Relaxed crystal structures

Ag2SnSeS2 (Imm2), relaxed in r2SCAN+rVV10:
{"group": "Imm2", "cell": {"a": 4.136, "b": 12.257, "c": 5.946}, "sites": [["Ag", "4d", 0, 0.3229, 0], ["Sn", "2a", 0, 0, 0.0497], ["Se", "2b", 0, 0.5, 0.2764], ["S", "4d", 0, 0.1638, 0.2642]]}

Au2SnTeS2 (Imm2), relaxed in r2SCAN+rVV10:
{"group": "Imm2", "cell": {"a": 4.356, "b": 11.89, "c": 6.084}, "sites": [["Au", "4d", 0, 0.3362, 0], ["Sn", "2a", 0, 0, 0.1473], ["Te", "2b", 0, 0.5, 0.3549], ["S", "4d", 0, 0.1759, 0.3554]]}

Ag2PbTeS2 (Imm2), relaxed in r2SCAN+rVV10:
{"group": "Imm2", "cell": {"a": 4.388, "b": 12.599, "c": 5.984}, "sites": [["Ag", "4d", 0, 0.3145, 0], ["Pb", "2a", 0, 0, 0.0836], ["Te", "2b", 0, 0.5, 0.2674], ["S", "4d", 0, 0.1727, 0.2972]]}

Ag2SiTeS2 (Imm2), relaxed in r2SCAN+rVV10:
{"group": "Imm2", "cell": {"a": 4.01, "b": 11.77, "c": 6.103}, "sites": [["Ag", "4d", 0, 0.3231, 0], ["Si", "2a", 0, 0, 0.0766], ["Te", "2b", 0, 0.5, 0.3077], ["S", "4d", 0, 0.1529, 0.2514]]}
